Relaxed crystal structures

Cs4SiTe4 (P-43n), relaxed in r2SCAN+rVV10:
{"group": "P-43n", "cell": {"a": 15.067}, "sites": [["Cs", "8e", 0.3495, 0.3495, 0.3495], ["Cs", "24i", 0.3496, 0.1347, 0.0874], ["Si", "2a", 0, 0, 0], ["Si", "6c", 0.25, 0.5, 0], ["Te", "8e", 0.0967, 0.0967, 0.0967], ["Te", "24i", 0.0937, 0.3417, 0.395]]}

Cs3TlSiTe4 (P-43n), relaxed in r2SCAN+rVV10:
{"group": "P-43n", "cell": {"a": 14.738}, "sites": [["Tl", "8e", 0.3612, 0.3612, 0.3612], ["Cs", "24i", 0.3521, 0.1468, 0.0878], ["Si", "2a", 0, 0, 0], ["Si", "6c", 0.25, 0.5, 0], ["Te", "8e", 0.0976, 0.0976, 0.0976], ["Te", "24i", 0.1098, 0.3421, 0.405]]}

Cs3RbSiTe4 (P-43n), no spin, relaxed in r2SCAN+rVV10:
{"group": "P-43n", "cell": {"a": 14.942}, "sites": [["Rb", "8e", 0.3541, 0.3541, 0.3541], ["Cs", "24i", 0.3506, 0.1386, 0.0879], ["Si", "2a", 0, 0, 0], ["Si", "6c", 0.25, 0.5, 0], ["Te", "8e", 0.0972, 0.0972, 0.0972], ["Te", "24i", 0.0994, 0.3421, 0.3981]]}

Cs2Si2Te5 (P213), relaxed in r2SCAN+rVV10:
{"group": "P2_13", "cell": {"a": 14.465}, "sites": [["Cs", "12b", 0.4347, 0.1912, 0.0908], ["Cs", "4a", 0.7933, 0.7933, 0.7933], ["Si", "4a", 0.0955, 0.0955, 0.0955], ["Si", "12b", 0.8282, 0.0342, 0.0195], ["Te", "4a", 0.1917, 0.1917, 0.1917], ["Te", "12b", 0.6702, 0.0654, 0.0632], ["Te", "12b", 0.9267, 0.1357, 0.1244], ["Te", "12b", 0.06, 0.8496, 0.8633]]}

Cs2Ge2Te5 (P213), relaxed in r2SCAN+rVV10:
{"group": "P2_13", "cell": {"a": 14.535}, "sites": [["Cs", "12b", 0.4342, 0.1923, 0.089], ["Cs", "4a", 0.7954, 0.7954, 0.7954], ["Ge", "4a", 0.0973, 0.0973, 0.0973], ["Ge", "12b", 0.8245, 0.0369, 0.0171], ["Te", "4a", 0.1961, 0.1961, 0.1961], ["Te", "12b", 0.6611, 0.0582, 0.0665], ["Te", "12b", 0.9246, 0.139, 0.1274], ["Te", "12b", 0.0616, 0.8437, 0.8623]]}

Cs2Sn2Te5 (C2/c), relaxed in r2SCAN+rVV10:
{"group": "C2/c", "cell": {"a": 17.941, "b": 17.879, "c": 10.554, "beta": 107.83}, "sites": [["Cs", "8f", 0.1337, 0.0732, 0.1144], ["Cs", "8f", 0.1569, 0.3642, 0.4008], ["Sn", "8f", 0.0717, 0.1989, 0.6198], ["Sn", "8f", 0.1121, 0.3771, 0.9177], ["Te", "4e", 0, 0.5299, 0.25], ["Te", "4e", 0, 0.8998, 0.25], ["Te", "8f", 0.0432, 0.2831, 0.0589], ["Te", "8f", 0.1226, 0.1193, 0.4509], ["Te", "8f", 0.1899, 0.2835, 0.787], ["Te", "8f", 0.2223, 0.4531, 0.0992]]}

Cs2Ge2Te5 (C2/c), relaxed in r2SCAN+rVV10:
{"group": "C2/c", "cell": {"a": 17.426, "b": 17.544, "c": 10.396, "beta": 108.42}, "sites": [["Cs", "8f", 0.1324, 0.0719, 0.1271], ["Cs", "8f", 0.1541, 0.3634, 0.3984], ["Ge", "8f", 0.0667, 0.2034, 0.6221], ["Ge", "8f", 0.1096, 0.3726, 0.9078], ["Te", "4e", 0, 0.5384, 0.25], ["Te", "4e", 0, 0.8905, 0.25], ["Te", "8f", 0.0454, 0.2841, 0.0463], ["Te", "8f", 0.1161, 0.1256, 0.463], ["Te", "8f", 0.183, 0.2832, 0.7827], ["Te", "8f", 0.2168, 0.4458, 0.0809]]}

Cs2Si2Te2S3 (P213), relaxed in r2SCAN+rVV10:
{"group": "P2_13", "cell": {"a": 13.9}, "sites": [["Cs", "12b", 0.4435, 0.2057, 0.1108], ["Cs", "4a", 0.792, 0.792, 0.792], ["Si", "4a", 0.0831, 0.0831, 0.0831], ["Si", "12b", 0.8426, 0.0256, 0.019], ["Te", "4a", 0.1826, 0.1826, 0.1826], ["Te", "12b", 0.679, 0.0543, 0.0656], ["S", "12b", 0.933, 0.1183, 0.1061], ["S", "12b", 0.0496, 0.8687, 0.8735]]}

Cs2Si2Te2Se3 (P213), relaxed in r2SCAN+rVV10:
{"group": "P2_13", "cell": {"a": 14.098}, "sites": [["Cs", "12b", 0.4414, 0.201, 0.1028], ["Cs", "4a", 0.7924, 0.7924, 0.7924], ["Si", "4a", 0.0883, 0.0883, 0.0883], ["Si", "12b", 0.8369, 0.029, 0.0197], ["Te", "4a", 0.1865, 0.1865, 0.1865], ["Te", "12b", 0.6753, 0.0582, 0.065], ["Se", "12b", 0.9306, 0.1266, 0.113], ["Se", "12b", 0.0537, 0.8613, 0.8689]]}

Cs4Si4Te3Se7 (P213), relaxed in r2SCAN+rVV10:
{"group": "P2_13", "cell": {"a": 13.969}, "sites": [["Cs", "12b", 0.4262, 0.1989, 0.0999], ["Cs", "4a", 0.7925, 0.7925, 0.7925], ["Si", "4a", 0.0907, 0.0907, 0.0907], ["Si", "12b", 0.8363, 0.0298, 0.0213], ["Se", "4a", 0.1805, 0.1805, 0.1805], ["Te", "12b", 0.6732, 0.0609, 0.0651], ["Se", "12b", 0.9309, 0.1259, 0.1178], ["Se", "12b", 0.0539, 0.8611, 0.8679]]}

Cs4Si4Te3Se7 (Cc), relaxed in r2SCAN+rVV10:
{"group": "Cc", "cell": {"a": 16.809, "b": 16.719, "c": 9.958, "beta": 108.73}, "sites": [["Cs", "4a", 0.1337, 0.081, 0.126], ["Cs", "4a", 0.8562, 0.085, 0.3767], ["Cs", "4a", 0.1425, 0.3691, 0.376], ["Cs", "4a", 0.8553, 0.3604, 0.1144], ["Si", "4a", 0.0606, 0.2115, 0.627], ["Si", "4a", 0.9377, 0.2099, 0.8713], ["Si", "4a", 0.1004, 0.3704, 0.8996], ["Si", "4a", 0.8968, 0.3692, 0.6012], ["Se", "4a", -0.003, 0.5495, 0.2518], ["Se", "4a", -0.0004, 0.8736, 0.2488], ["Se", "4a", 0.0411, 0.2864, 0.0259], ["Se", "4a", 0.9575, 0.2883, 0.4734], ["Se", "4a", 0.164, 0.2897, 0.7744], ["Se", "4a", 0.8329, 0.2866, 0.7232], ["Se", "4a", 0.1963, 0.4412, 0.0528], ["Te", "4a", 0.7897, 0.4437, 0.4265], ["Te", "4a", 0.1151, 0.1313, 0.4753], ["Te", "4a", 0.8831, 0.1281, 0.0221]]}
